Relaxed structures from a DFT study of these cases:
- an O vacancy with added N near the interface of amorphous Al2O3 on amorphous In3GaZn2O8
- an O vacancy near the interface of amorphous Al2O3 on amorphous In3GaZn2O8

They can include metastable forms and reference structures, such as a clean host or a free molecule. Learned potentials proposed many of the starting structures, and made any amorphous part.

A periodic cell (Al52Ga10In30NO157Zn20, net moment 1 μB), relaxed in r2SCAN:
270
Lattice="11 0 0 0 11 0 0 0 26.1985" pbc="T T T"
O 7.538 9.483 0.242
O 0.324 10.076 0.204
In 8.228 3.53 0.393
In 2.55 3.762 0.648
O 5.534 7.174 0.618
Zn 6.942 0.248 0.811
Zn 3.586 0.351 0.769
O 9.213 5.192 1.009
Ga 5.725 5.286 1.049
O 5.969 3.201 1.147
In 3.461 7.472 1.11
In 9.398 9.126 1.073
O 1.313 7.748 1.152
O 3.848 5.235 1.421
In 0.081 6.045 1.406
Zn 0.044 2.406 1.627
O 9.172 2.243 1.689
O 3.269 9.692 1.74
O 3.288 2.044 1.905
Zn 1.333 9.739 1.955
O 1.032 3.973 2.26
O 5.854 0.118 2.426
O 9.468 7.498 2.386
O 0.864 0.79 2.576
O 8.857 10.534 2.563
Zn 8.451 5.753 2.717
In 5.329 2.124 2.785
O 6.517 5.659 2.757
O 3.942 7.292 3.17
Zn 4.145 5.213 3.425
Ga 10.312 0.091 3.541
Ga 2.342 1.556 3.469
Zn 8.873 2.757 3.506
O 0.602 6.523 3.595
O 0.252 9.448 3.63
In 4.292 9.488 3.565
O 7.168 1.992 3.926
O 9.444 4.529 4.006
Ga 10.226 7.739 4.094
In 7.274 10.727 4.142
O 4.724 3.539 4.183
O 6.158 8.955 4.217
O 3.572 0.408 4.281
In 0.663 4.452 4.3
Zn 2.337 7.143 4.319
O 10.055 1.554 4.577
In 6.422 6.929 4.587
O 2.676 5.303 4.821
O 1.79 2.603 4.879
O 8.566 7.16 4.975
O 2.961 8.768 5.227
Zn 1.188 9.522 5.377
O 8.907 10.222 5.518
In 6.312 2.939 5.591
O 6.855 5.055 5.676
O 10.885 8.102 5.877
O 6.353 0.521 5.973
Zn 4.335 0.561 6.055
In 8.979 5.009 6.053
In 3.119 3.925 6.227
O 0.144 4.885 6.284
O 5.097 6.945 6.25
In 9.162 1.109 6.447
Zn 1.193 1.605 6.496
O 4.54 2.434 6.623
O 8.101 3.013 6.745
In 8.931 8.439 6.79
O 1.163 10.684 6.873
Zn 0.41 6.593 7.066
In 3.918 8.349 7.124
Zn 5.837 5.505 7.293
O 10.618 2.129 7.397
O 9.358 6.432 7.629
O 2.129 2.821 7.747
O 7.105 8.741 7.728
O 4.321 10.398 7.681
O 1.814 7.797 7.864
In 6.473 10.797 7.987
O 4.156 4.745 8.071
Ga 0.902 9.491 8.222
O 8.368 0.667 8.344
In 3.981 2.537 8.706
O 10.157 9.076 8.718
In 7.742 2.794 8.845
O 6.802 4.883 8.93
O 5.904 1.684 8.995
In 0.324 2.955 9.103
Zn 8.682 5.602 9.244
O 4.452 8.163 9.217
O 9.422 3.857 9.701
In 6.664 8.138 9.667
Zn 2.231 7.513 9.79
O 1.784 9.665 9.852
O 3.192 1.111 10.046
In 4.834 5.254 10.017
In 3.916 10.145 9.957
O 6.781 10.145 10.202
In 8.902 0.032 10.275
O 10.651 1.274 10.332
Ga 10.15 8.083 10.338
O 1.758 3.722 10.385
O 8.52 7.185 10.395
O 0.514 6.913 10.621
Zn 1.328 0.44 10.658
O 4.575 3.319 10.713
O 7.848 1.812 10.914
Zn 5.907 1.835 11.016
O 3.178 6.295 10.971
O 5.988 6.699 11.054
Ga 2.93 2.75 11.546
O 9.927 9.578 11.483
In 9.238 2.976 11.839
In 1.383 5.309 11.819
N 3.955 9.53 12.05
Zn 7.738 6.431 12.154
O 2.001 1.305 12.291
In 4.355 7.451 12.295
O 10.861 3.961 12.453
O 7.985 4.588 12.619
O 5.26 1.408 12.773
O 2.881 4.104 12.827
Zn 5.216 10.53 13.038
O 9.965 1.391 13.305
O 8.586 7.812 13.308
Ga 9.92 9.093 13.277
O 6.062 6.95 13.424
Ga 0.787 1.438 13.621
In 2.443 9.478 13.59
O 0.586 8.42 13.707
O 0.878 5.678 13.989
O 3.21 7.455 14.026
Al 10.964 4.221 14.175
Ga 5.864 2.237 14.26
O 5.69 4.059 14.316
Al 7.571 4.303 14.309
Zn 3.848 4.673 14.276
O 7.682 2.491 14.506
O 6.276 10.28 14.612
O 1.301 10.947 14.569
In 7.123 8.355 14.655
O 0.909 2.867 14.766
O 9.4 9.967 14.845
Al 0.774 7.119 14.903
O 9.461 4.497 15.072
In 9.12 1.115 15.225
O 7.345 5.727 15.467
O 3.054 9.381 15.7
O 10.179 7.269 15.795
O 5.208 1.55 15.896
O 4.002 5.759 15.923
Al 3.57 7.619 15.864
O 5.569 7.651 15.991
Al 9.028 5.942 16.053
Al 6.091 0.016 16.226
O 2.961 3.509 16.336
O 1.858 6.87 16.254
Al 9.753 8.968 16.297
Al 1.802 10.51 16.255
Al 5.741 5.819 16.393
Al 1.223 2.632 16.531
O 8.061 8.471 16.648
O 7.751 0.402 16.739
O 10.371 2.036 16.72
Al 2.337 5.178 16.713
O 2.041 1.118 16.885
O 0.275 9.704 16.938
Al 4.495 2.849 16.963
O 0.603 4.308 17.057
O 5.706 4.155 17.232
Al 9.768 3.556 17.425
O 5.47 9.835 17.381
Al 6.509 8.257 17.515
O 8.903 5.151 17.622
O 8.017 2.877 17.824
O 3.811 7.749 17.872
O 6.591 6.389 17.989
Al 7.234 4.448 18.132
O 2.567 10.245 18.229
Al 7.869 1.21 18.319
Al 4.063 9.4 18.351
O 4.185 2 18.454
O 2.517 5.299 18.466
Al 2.515 1.117 18.718
Al 0.809 9.616 18.678
O 1.405 2.569 18.801
Al 2.67 6.961 18.961
Al 1.078 4.37 19.103
O 6.44 0.6 19.173
O 10.175 3.482 19.212
O 1.292 8.002 19.182
O 9.291 0.872 19.337
O 6.786 8.55 19.259
O 10.117 9.096 19.275
Al 10.855 1.842 19.535
O 0.011 5.759 19.464
O 0.757 0.207 19.56
Al 7.174 6.815 19.71
O 7.46 4.743 19.888
Al 9.398 5.046 19.949
Al 10.627 7.446 19.922
Al 5.043 1.551 19.976
O 8.886 6.819 20.044
O 4.497 9.377 20.143
Al 6.342 10.01 20.301
Al 9.439 10.358 20.263
O 3.31 0.895 20.416
O 3.393 6.796 20.56
O 1.805 4.316 20.907
O 5.89 6.409 20.884
O 5.871 2.848 20.969
O 7.934 10.227 21.078
O 0.402 1.909 21.275
Al 6.095 4.651 21.325
Al 4.786 7.784 21.307
O 5.529 0.382 21.394
Al 0.918 0.199 21.465
O 2.037 9.831 21.549
Al 3.753 10.493 21.491
O 9.796 4.653 21.637
O 0.103 7.446 21.638
Al 2.903 5.508 21.65
O 10.372 10.417 21.739
O 6.128 8.805 21.976
Al 1.33 3.102 22.095
O 4.323 4.588 22.212
Al 6.467 1.695 22.305
Al 1.659 8.166 22.396
Al 0.066 5.768 22.531
O 3.584 8.292 22.589
O 8.13 2.296 22.686
Al 7.515 9.587 22.667
O 7.141 4.861 22.832
O 1.845 6.315 22.809
O 2.723 2.421 23.009
Al 8.774 4.093 22.972
O 0.6 4.056 23.337
O 3.941 10.92 23.303
O 0.976 0.427 23.435
Al 10.408 10.008 23.436
Al 4.101 3.41 23.517
O 8.937 8.908 23.481
O 6.991 0.096 23.573
O 5.545 2.395 23.689
O 9.781 5.892 23.784
Al 2.611 0.867 23.883
O 0.705 8.818 23.864
O 4.954 6.441 24.078
Al 6.503 5.77 24.234
Al 4.098 7.913 24.216
Al 8.5 1.506 24.261
Al 9.201 7.385 24.427
Al 5.372 10.807 24.356
O 9.791 0.328 24.572
O 9.301 3.361 24.597
O 7.504 7.121 24.845
O 5.343 9.103 24.82
Al 0.029 3.86 24.969
O 3.97 3.398 25.3
O 2.775 8.055 25.349
Al 0.491 0.616 25.362
O 2.311 0.625 25.559
Al 5.647 2.591 25.595
O 6.55 4.615 25.574
Al 0.981 8.417 25.625
O 7.421 1.79 25.653
O 5.151 0.77 25.834
O 10.226 7.774 25.802
Al 6.507 8.222 25.832
O 0.42 2.339 25.859
O 0.986 4.965 25.964

A periodic cell (Al52Ga10In30NO157Zn20, charge +3, net moment 2 μB), relaxed in HSE06:
270
Lattice="11 0 0 0 11 0 0 0 26.1985" pbc="T T T"
O 0.303 10.055 0.216
O 7.53 9.47 0.253
In 8.243 3.521 0.381
In 2.569 3.797 0.614
O 5.54 7.168 0.579
Zn 6.885 0.223 0.781
Zn 3.576 0.359 0.753
O 9.212 5.183 1.018
Ga 5.736 5.297 1.02
O 5.985 3.222 1.143
In 3.486 7.481 1.078
O 1.333 7.72 1.147
In 9.377 9.111 1.066
O 3.866 5.24 1.404
In 0.066 6.053 1.374
Zn 0.053 2.505 1.564
O 9.198 2.266 1.707
O 3.257 9.691 1.726
O 3.293 2.087 1.88
Zn 1.325 9.692 1.94
O 1.047 4.033 2.265
O 5.831 0.15 2.434
O 9.424 7.526 2.415
O 0.837 0.851 2.505
O 8.836 10.517 2.592
Zn 8.43 5.765 2.69
In 5.327 2.154 2.755
O 6.486 5.678 2.768
O 3.96 7.301 3.139
Ga 10.332 0.164 3.415
Ga 2.3 1.596 3.396
Zn 4.143 5.21 3.383
Zn 8.896 2.755 3.522
In 4.258 9.493 3.541
O 0.544 6.567 3.613
O 0.22 9.498 3.625
O 7.161 2.036 3.89
O 9.429 4.543 3.999
Ga 10.18 7.794 4.114
In 7.253 10.741 4.09
O 3.454 0.393 4.21
O 4.672 3.506 4.23
Zn 2.306 7.149 4.202
O 6.111 8.993 4.227
In 0.639 4.515 4.287
In 6.398 6.971 4.549
O 10.011 1.465 4.635
O 1.745 2.616 4.836
O 2.677 5.329 4.797
O 8.513 7.197 5.02
O 2.911 8.721 5.174
Zn 1.178 9.548 5.355
In 6.343 2.943 5.561
O 6.832 5.048 5.653
O 8.621 10.204 5.746
Zn 4.25 0.636 5.907
O 6.265 0.607 5.851
O 10.807 8.184 5.917
In 3.178 3.847 6.047
In 8.948 5.106 5.989
O 0.071 4.927 6.268
O 5.263 7.072 6.362
In 9.111 1.075 6.488
Zn 1.094 1.646 6.451
O 4.598 2.434 6.702
O 8.119 3.018 6.745
In 8.827 8.441 6.885
O 1.173 10.711 6.854
Zn 0.389 6.643 7.025
In 3.824 8.287 7.061
Zn 5.874 5.496 7.273
O 4.217 10.329 7.361
O 10.577 1.928 7.576
O 2.078 2.957 7.619
O 9.306 6.489 7.624
In 6.384 10.749 7.723
O 1.807 7.853 7.896
O 4.206 4.766 8.057
O 7.163 8.883 8.164
Ga 0.841 9.529 8.187
O 8.133 0.743 8.398
In 3.886 2.61 8.659
In 7.977 2.884 8.83
O 10.108 9.194 8.78
O 6.845 4.808 8.955
In 0.393 3.014 9.055
Zn 8.674 5.68 9.231
O 5.367 0.915 9.262
O 4.443 8.482 9.331
In 3.744 10.528 9.451
O 9.564 3.981 9.685
O 1.754 9.788 9.816
O 2.756 1.343 9.885
In 4.906 5.261 9.945
Zn 2.309 7.725 9.872
In 6.496 8.31 10.063
In 8.893 0.04 10.258
O 1.728 3.866 10.368
O 8.458 7.228 10.426
Ga 10.097 8.155 10.358
O 10.511 1.388 10.457
O 4.552 3.294 10.621
O 0.505 7.037 10.616
Zn 1.175 0.487 10.759
O 7.792 1.966 10.778
O 3.156 6.298 10.866
Zn 5.871 1.828 10.962
O 7.201 10.017 11.057
O 5.916 6.54 11.385
Ga 2.863 2.861 11.456
O 10.045 9.599 11.558
In 1.228 5.407 11.713
In 9.332 2.897 11.8
N 3.704 9.729 11.967
Zn 7.901 6.306 12.088
O 4.809 9.217 12.124
O 2.023 1.452 12.314
O 10.918 3.934 12.445
O 8.034 4.501 12.594
In 4.222 6.268 12.641
O 5.445 1.241 12.739
Zn 6.402 10.579 12.697
O 3.134 4.37 12.768
O 8.451 7.794 13.299
Ga 9.914 9.03 13.302
O 10.03 1.413 13.394
Ga 0.857 1.429 13.696
In 2.45 9.353 13.733
O 0.597 8.347 13.759
O 0.897 5.68 13.923
O 3.569 7.555 14.002
Ga 5.899 2.151 14.225
O 5.668 3.99 14.198
Al 0.011 4.196 14.166
Al 7.614 4.221 14.275
O 7.697 2.437 14.527
Zn 3.715 4.145 14.571
O 6.432 10.245 14.603
O 1.394 10.918 14.584
O 1.042 2.904 14.778
In 7.231 8.354 14.807
O 9.42 9.888 14.877
O 9.476 4.484 14.989
Al 0.707 7.041 14.95
In 9.135 1.076 15.266
O 7.331 5.714 15.347
O 3.067 9.305 15.733
O 10.146 7.218 15.81
O 5.251 1.502 15.881
O 4.049 5.728 15.93
Al 3.65 7.573 15.915
Al 9.011 5.868 16.011
O 5.648 7.608 15.969
O 1.913 6.83 16.176
Al 6.147 10.973 16.219
O 3.069 3.48 16.32
Al 1.86 10.481 16.318
Al 5.78 5.772 16.405
Al 9.793 8.934 16.37
Al 1.222 2.613 16.587
O 10.399 2.051 16.686
Al 2.37 5.171 16.75
O 8.106 8.45 16.739
O 7.793 0.37 16.762
O 2.074 1.111 16.887
Al 4.583 2.769 17.008
O 0.678 4.312 17.028
O 0.319 9.67 16.951
O 5.774 4.095 17.193
O 5.504 9.783 17.351
Al 9.755 3.496 17.481
O 8.887 5.072 17.551
Al 6.527 8.208 17.563
O 8.037 2.812 17.875
O 3.859 7.719 17.87
O 6.616 6.339 17.976
Al 7.261 4.388 18.158
O 2.607 10.215 18.196
Al 7.882 1.148 18.366
Al 4.11 9.378 18.366
O 4.21 1.962 18.481
O 2.556 5.289 18.483
Al 2.528 1.084 18.749
Al 0.851 9.586 18.703
O 1.42 2.56 18.762
Al 2.73 6.944 19
Al 1.117 4.357 19.136
O 6.445 0.539 19.181
O 10.202 3.456 19.227
O 1.335 7.964 19.171
O 9.335 0.825 19.333
O 6.783 8.489 19.288
O 10.162 9.068 19.272
O 0.025 5.725 19.45
O 0.819 0.2 19.539
Al 10.883 1.812 19.55
Al 7.2 6.758 19.731
O 7.495 4.721 19.891
Al 10.659 7.412 19.922
Al 5.06 1.495 20.011
Al 9.427 5.024 19.992
O 8.916 6.789 20.024
O 4.515 9.344 20.145
Al 6.351 9.957 20.339
Al 9.459 10.313 20.27
O 3.334 0.842 20.423
O 3.439 6.763 20.586
O 1.836 4.296 20.908
O 5.919 6.362 20.898
O 5.894 2.813 20.972
O 7.956 10.191 21.077
O 0.443 1.889 21.264
Al 4.828 7.74 21.343
O 5.553 0.345 21.413
Al 6.099 4.611 21.356
Al 0.941 0.178 21.476
O 2.032 9.796 21.532
Al 3.758 10.425 21.514
O 0.129 7.41 21.631
O 9.818 4.632 21.661
Al 2.93 5.484 21.676
O 10.394 10.4 21.73
O 6.159 8.785 21.974
Al 1.351 3.085 22.099
O 4.341 4.549 22.226
Al 6.492 1.666 22.313
Al 1.667 8.149 22.398
Al 0.093 5.754 22.551
O 3.603 8.324 22.573
O 8.146 2.28 22.693
Al 7.54 9.573 22.678
O 7.157 4.836 22.84
O 1.875 6.31 22.814
O 2.728 2.394 23.015
Al 8.782 4.066 22.98
O 0.631 4.053 23.329
O 3.941 10.909 23.305
O 0.979 0.398 23.42
Al 10.43 10.004 23.433
Al 4.115 3.363 23.516
O 8.962 8.902 23.487
O 7.016 0.086 23.576
O 5.555 2.351 23.693
O 9.818 5.883 23.801
Al 2.604 0.84 23.882
O 0.707 8.795 23.865
O 4.995 6.488 24.005
Al 6.518 5.775 24.22
Al 4.114 7.939 24.203
Al 8.504 1.486 24.264
Al 5.382 10.828 24.341
Al 9.229 7.377 24.427
O 9.804 0.319 24.571
O 9.312 3.354 24.601
O 7.527 7.119 24.832
O 5.357 9.122 24.81
Al 0.038 3.855 24.948
O 3.99 3.393 25.292
O 2.788 8.051 25.341
Al 0.485 0.602 25.371
O 2.295 0.593 25.552
Al 5.664 2.595 25.59
O 6.556 4.623 25.566
Al 0.987 8.404 25.621
O 7.429 1.793 25.657
O 5.159 0.771 25.836
O 0.433 2.334 25.83
O 10.235 7.753 25.824
Al 6.517 8.218 25.798
O 0.984 4.946 25.963

A periodic cell (Al52Ga10In30NO157Zn20, charge +2, net moment 1 μB), relaxed in HSE06:
270
Lattice="11 0 0 0 11 0 0 0 26.1985" pbc="T T T"
O 0.307 10.052 0.211
O 7.528 9.464 0.253
In 8.246 3.515 0.384
In 2.569 3.783 0.626
O 5.538 7.166 0.598
Zn 6.89 0.222 0.782
Zn 3.581 0.348 0.757
O 9.213 5.178 1.021
Ga 5.735 5.29 1.033
O 5.98 3.209 1.147
In 3.477 7.472 1.086
O 1.322 7.71 1.143
In 9.375 9.099 1.072
O 3.864 5.229 1.413
In 0.072 6.033 1.39
Zn 0.052 2.476 1.575
O 9.193 2.258 1.71
O 3.26 9.682 1.734
O 3.294 2.07 1.888
Zn 1.325 9.689 1.939
O 1.044 4.016 2.264
O 5.838 0.141 2.43
O 9.437 7.507 2.413
O 0.84 0.832 2.52
O 8.843 10.504 2.594
Zn 8.433 5.751 2.702
In 5.332 2.14 2.767
O 6.488 5.664 2.777
O 3.943 7.287 3.144
Ga 10.334 0.138 3.441
Ga 2.309 1.576 3.412
Zn 4.147 5.197 3.398
Zn 8.894 2.735 3.532
O 0.56 6.543 3.614
O 0.23 9.476 3.623
In 4.255 9.47 3.558
O 7.162 2.012 3.907
O 9.432 4.525 4.001
Ga 10.191 7.768 4.116
In 7.254 10.721 4.103
O 3.468 0.378 4.227
O 4.68 3.493 4.237
Zn 2.317 7.13 4.247
O 6.12 8.966 4.208
In 0.65 4.489 4.297
O 10.015 1.456 4.64
In 6.409 6.951 4.579
O 1.755 2.606 4.838
O 2.686 5.306 4.814
O 8.524 7.175 5.016
O 2.938 8.709 5.204
Zn 1.195 9.52 5.35
In 6.338 2.921 5.578
O 6.828 5.031 5.676
O 8.669 10.184 5.713
O 6.259 0.56 5.868
O 10.827 8.15 5.905
Zn 4.233 0.596 5.953
In 8.948 5.079 5.997
In 3.191 3.845 6.091
O 0.076 4.902 6.269
O 5.26 7.053 6.37
In 9.114 1.049 6.5
Zn 1.095 1.634 6.453
O 4.606 2.408 6.717
O 8.118 2.996 6.744
O 1.143 10.697 6.83
In 8.859 8.435 6.891
Zn 0.396 6.616 7.029
In 3.864 8.299 7.12
Zn 5.862 5.482 7.307
O 4.19 10.34 7.451
O 10.574 1.935 7.567
O 2.086 2.921 7.618
O 9.308 6.465 7.614
In 6.349 10.751 7.77
O 1.822 7.815 7.883
O 4.21 4.733 8.091
O 7.182 8.884 8.135
Ga 0.878 9.508 8.171
O 8.13 0.728 8.403
In 3.878 2.549 8.682
In 7.97 2.874 8.833
O 10.151 9.13 8.752
O 6.849 4.793 8.975
In 0.392 2.997 9.066
Zn 8.689 5.671 9.239
O 5.366 0.892 9.312
O 4.484 8.416 9.321
O 9.556 3.965 9.68
In 3.782 10.471 9.679
Zn 2.297 7.653 9.844
O 1.743 9.734 9.809
O 2.727 1.315 9.909
In 4.913 5.189 10.017
In 6.561 8.312 10.038
In 8.885 0.051 10.288
O 1.731 3.841 10.345
O 10.501 1.382 10.442
O 8.545 7.225 10.424
Ga 10.187 8.137 10.363
O 4.543 3.239 10.627
Zn 1.126 0.405 10.745
O 0.573 6.991 10.665
O 7.79 1.975 10.784
O 3.246 6.308 10.911
Zn 5.879 1.83 10.995
O 7.227 10.018 11.054
O 6.041 6.57 11.306
Ga 2.809 2.762 11.461
O 10.094 9.601 11.544
In 9.326 2.914 11.8
In 1.368 5.35 11.794
N 3.734 9.775 11.894
Zn 8.005 6.314 12.093
O 4.874 9.094 12.126
O 1.957 1.316 12.304
O 10.893 3.966 12.448
In 4.408 6.985 12.46
O 8.029 4.512 12.603
O 2.957 4.162 12.736
Zn 6.3 10.518 12.671
O 5.422 1.223 12.752
O 8.477 7.816 13.295
Ga 9.946 9.049 13.297
O 9.978 1.391 13.364
Ga 0.802 1.419 13.681
In 2.472 9.492 13.655
O 0.621 8.391 13.761
O 0.907 5.677 13.981
O 3.387 7.529 14.026
Ga 5.88 2.151 14.224
O 5.678 3.985 14.222
Al 10.994 4.211 14.166
Al 7.587 4.226 14.28
Zn 3.744 4.33 14.423
O 7.683 2.441 14.531
O 6.425 10.264 14.604
O 1.318 10.934 14.618
O 0.968 2.882 14.771
In 7.28 8.406 14.813
Al 0.748 7.084 14.942
O 9.4 9.886 14.879
O 9.465 4.48 15.008
In 9.121 1.087 15.259
O 7.335 5.735 15.344
O 3.07 9.356 15.704
O 10.159 7.233 15.799
O 5.233 1.511 15.881
O 4.043 5.764 15.91
Al 3.621 7.612 15.905
O 5.651 7.64 15.935
Al 9.018 5.884 16.005
O 1.902 6.862 16.221
Al 6.132 10.991 16.214
O 3.046 3.514 16.26
Al 1.845 10.5 16.306
Al 5.774 5.799 16.377
Al 9.802 8.938 16.369
Al 1.218 2.623 16.549
O 10.387 2.043 16.7
Al 2.373 5.178 16.719
O 7.781 0.38 16.761
O 8.116 8.459 16.758
O 2.075 1.131 16.889
Al 4.551 2.81 16.961
O 0.662 4.307 17.04
O 0.316 9.681 16.96
O 5.761 4.125 17.177
O 5.5 9.802 17.355
Al 9.758 3.514 17.463
O 8.884 5.095 17.554
Al 6.518 8.225 17.551
O 8.029 2.833 17.865
O 3.857 7.744 17.86
O 6.602 6.364 17.964
Al 7.249 4.409 18.138
O 2.599 10.237 18.201
Al 7.881 1.169 18.353
Al 4.101 9.399 18.359
O 4.21 2.006 18.458
O 2.553 5.294 18.462
Al 2.535 1.115 18.731
Al 0.848 9.601 18.704
O 1.417 2.567 18.784
Al 2.719 6.952 18.971
Al 1.109 4.366 19.108
O 6.443 0.561 19.176
O 10.192 3.468 19.219
O 1.332 7.98 19.174
O 9.325 0.842 19.336
O 6.771 8.505 19.283
O 10.158 9.078 19.276
O 0.023 5.739 19.444
Al 10.879 1.826 19.547
O 0.802 0.205 19.554
Al 7.192 6.773 19.718
O 7.479 4.742 19.878
Al 10.654 7.424 19.917
Al 5.063 1.529 19.985
Al 9.421 5.034 19.973
O 8.909 6.8 20.018
O 4.507 9.366 20.142
Al 6.348 9.979 20.327
Al 9.458 10.329 20.266
O 3.342 0.874 20.402
O 3.432 6.774 20.562
O 1.828 4.308 20.9
O 5.914 6.385 20.898
O 5.891 2.836 20.966
O 7.952 10.2 21.071
O 0.431 1.897 21.271
Al 6.097 4.633 21.348
Al 4.813 7.764 21.321
O 5.549 0.371 21.403
Al 0.931 0.186 21.478
O 2.046 9.821 21.542
Al 3.764 10.472 21.495
O 9.809 4.642 21.647
O 0.124 7.425 21.627
Al 2.923 5.498 21.657
O 10.388 10.403 21.735
O 6.14 8.807 21.972
Al 1.348 3.097 22.09
O 4.334 4.567 22.221
Al 6.483 1.689 22.306
Al 1.668 8.155 22.395
Al 0.084 5.76 22.538
O 3.594 8.294 22.578
O 8.141 2.289 22.692
Al 7.531 9.581 22.669
O 7.152 4.846 22.839
O 1.863 6.31 22.803
O 2.726 2.404 23.012
Al 8.785 4.083 22.981
O 0.618 4.054 23.325
O 3.943 10.917 23.296
O 0.978 0.405 23.428
Al 10.419 9.998 23.434
Al 4.109 3.382 23.516
O 8.948 8.9 23.48
O 7.011 0.09 23.574
O 5.552 2.371 23.689
O 9.799 5.887 23.783
Al 2.607 0.848 23.881
O 0.705 8.798 23.862
O 4.979 6.464 24.052
Al 6.513 5.767 24.231
Al 4.106 7.922 24.208
Al 8.496 1.483 24.257
Al 5.379 10.818 24.338
Al 9.215 7.377 24.423
O 9.797 0.316 24.567
O 9.311 3.359 24.601
O 7.517 7.116 24.836
O 5.348 9.113 24.81
Al 0.04 3.841 24.949
O 3.984 3.392 25.294
O 2.782 8.047 25.345
Al 0.488 0.594 25.362
O 2.302 0.594 25.552
Al 5.661 2.594 25.59
O 6.558 4.614 25.576
Al 0.98 8.399 25.621
O 7.428 1.791 25.654
O 5.158 0.766 25.829
O 0.427 2.322 25.833
O 10.224 7.758 25.812
Al 6.508 8.212 25.806
O 0.984 4.934 25.965
